Relaxed structures from a DFT study of gaseous SeMe(SiH3); name: methyl(silyl)selenium

They can include metastable forms and fragments. An ion may have rearranged or come apart. Learned potentials proposed many of the starting structures.

The neutral form of SeMe(SiH3) (1 C, 6 H, 1 Se and 1 Si atoms, singlet), relaxed in ωB97X-D3(BJ):
9
pbc="F F F"
Se 0.135 -1.426 0.218
C -0.184 -0.519 -1.483
H -1.12 0.035 -1.446
H -0.249 -1.292 -2.247
H 0.644 0.15 -1.714
Si 0.184 0.457 1.46
H -1.105 1.184 1.358
H 1.264 1.361 0.993
H 0.431 0.05 2.862

The cation of SeMe(SiH3) (1 C, 6 H, 1 Se and 1 Si atoms, charge +1, doublet), relaxed in ωB97X-D3(BJ):
9
pbc="F F F"
Se 0.14 -1.387 0.2
C -0.185 -0.534 -1.498
H -1.125 0.018 -1.43
H -0.239 -1.311 -2.256
H 0.636 0.158 -1.698
Si 0.19 0.562 1.544
H -1.147 1.131 1.303
H 1.297 1.321 0.937
H 0.432 0.042 2.896

The anion of SeMe(SiH3) (1 C, 6 H, 1 Se and 1 Si atoms, charge -1, doublet), relaxed in ωB97X-D3(BJ):
9
pbc="F F F"
Se 1.827 -0.595 1.012
C 0.313 0.847 -1.769
H -0.248 -0.076 -1.807
H 1.31 0.872 -2.186
H 0.024 1.605 -1.056
Si -0.326 -0.651 1.372
H -1.022 0.684 1.356
H -0.749 -1.233 2.695
H -1.129 -1.454 0.382
